Relaxed surfaces of SrRh (Pm-3m)

Miller indices refer to the conventional cell with roughly a = 3.6 Å. A slab's termination, or an adsorbate's site, needn't be the most stable one. Unless it was free, the lattice is the bulk crystal's, which may come from another functional.

A (221) slab (26 Rh and 26 Sr atoms), relaxed in r2SCAN with the first 22 atoms held:
52
Lattice="8.0093 0 0 -3.2037 9.6112 0 0 0 30.9215" pbc="T T F"
Sr 4.806 4.272 12.476
Sr 3.204 9.077 12.476
Rh -0.801 2.403 13.073
Rh -2.403 7.208 13.073
Sr 1.602 0.534 13.67
Sr 0 5.34 13.67
Rh 2.403 3.471 14.267
Rh 0.801 8.276 14.267
Sr 4.806 1.602 14.864
Sr 3.204 6.407 14.864
Rh 5.607 4.539 15.461
Rh 4.005 9.344 15.461
Sr 0 2.67 16.058
Sr -1.602 7.475 16.058
Rh 2.403 0.801 16.655
Rh 0.801 5.607 16.655
Sr 3.204 3.738 17.252
Sr 1.602 8.543 17.252
Rh 5.607 1.869 17.849
Rh 4.005 6.674 17.849
Sr 0 0 18.446
Sr -1.602 4.806 18.446
Sr 0.95 0.243 6.376
Sr 2.46 4.985 8.137
Sr 5.046 0.079 8.254
Rh -0.272 6.917 8.393
Rh 2.186 2.046 8.482
Sr -1.138 3.748 8.48
Rh -1.107 9.156 8.709
Rh 0.053 0.917 9.387
Rh 4.225 2.565 9.738
Sr 5.043 7.139 10.023
Rh 0.519 5.77 10.304
Rh 6.315 1.879 10.775
Sr 1.493 3.072 11.222
Sr 0.079 8.421 11.315
Rh 2.437 6.273 11.745
Rh 0.767 2.804 19.177
Sr 3.125 0.657 19.607
Sr 1.711 6.005 19.699
Rh 4.898 7.198 20.147
Rh 2.684 3.307 20.618
Sr 6.17 1.938 20.899
Rh -1.021 6.512 21.183
Rh 3.15 8.16 21.535
Rh 1.107 9.533 22.213
Sr 4.341 5.329 22.441
Rh 1.018 7.031 22.439
Rh 3.476 2.161 22.529
Sr -1.843 8.998 22.668
Sr 0.743 4.092 22.784
Sr 2.254 8.835 24.545

A (221) slab (13 Rh and 13 Sr atoms), relaxed in r2SCAN with the first 10 atoms held:
26
Lattice="5.0656 0 0 2.5328 7.5983 0 0 0 30.3245" pbc="T T F"
Rh 2.533 6.754 12.476
Sr 2.533 0.844 13.073
Rh 5.066 2.533 13.67
Sr 2.533 4.221 14.267
Rh 5.066 5.91 14.864
Sr 0 0 15.461
Rh 2.533 1.689 16.058
Sr 5.066 3.377 16.655
Rh 2.533 5.066 17.252
Sr 5.066 6.754 17.849
Sr 2.533 2.914 6.501
Rh 5.066 1.525 7.948
Rh 2.533 1.218 8.605
Sr 2.533 6.299 8.672
Rh 5.066 3.802 8.808
Rh 2.533 3.522 9.475
Sr 5.066 1.65 10.81
Sr 5.066 5.129 11.654
Rh 5.066 0.863 18.565
Sr 2.533 2.497 19.028
Sr 2.533 6.01 20.123
Rh 5.066 4.09 20.314
Rh 2.533 0.013 20.814
Rh 2.533 3.652 21.568
Sr 5.066 1.568 21.822
Sr 5.066 5.43 22.807

A (210) slab (20 Rh and 20 Sr atoms), relaxed in r2SCAN with the first 18 atoms held:
40
Lattice="7.1638 0 0 0 8.0093 0 0 0 31.4187" pbc="T T F"
Sr 0 6.407 12.506
Sr 3.582 6.407 12.506
Rh 1.791 0.801 13.307
Rh 5.373 0.801 13.307
Sr 0 3.204 14.107
Sr 3.582 3.204 14.107
Rh 1.791 5.607 14.908
Rh 5.373 5.607 14.908
Sr 0 0 15.709
Sr 3.582 0 15.709
Rh 1.791 2.403 16.51
Rh 5.373 2.403 16.51
Sr 0 4.806 17.311
Sr 3.582 4.806 17.311
Rh 1.791 7.208 18.112
Rh 5.373 7.208 18.112
Sr 0 1.602 18.913
Sr 3.582 1.602 18.913
Sr 0 0.803 7.566
Sr 3.582 6.144 7.934
Sr 0 4.704 8.015
Rh 2.311 2.861 8.627
Rh 4.852 2.861 8.627
Rh 1.262 6.907 9.762
Rh 5.902 6.907 9.762
Rh 2.341 4.697 10.219
Rh 4.823 4.697 10.219
Sr 3.582 1.214 10.654
Sr 0 1.959 10.867
Sr 3.582 6.05 20.552
Sr 0 6.795 20.765
Rh 1.241 3.313 21.199
Rh 5.923 3.313 21.199
Rh 2.32 1.102 21.657
Rh 4.844 1.102 21.657
Rh 1.27 5.148 22.792
Rh 5.893 5.148 22.792
Sr 3.582 3.305 23.404
Sr 0 1.865 23.484
Sr 3.582 7.207 23.853
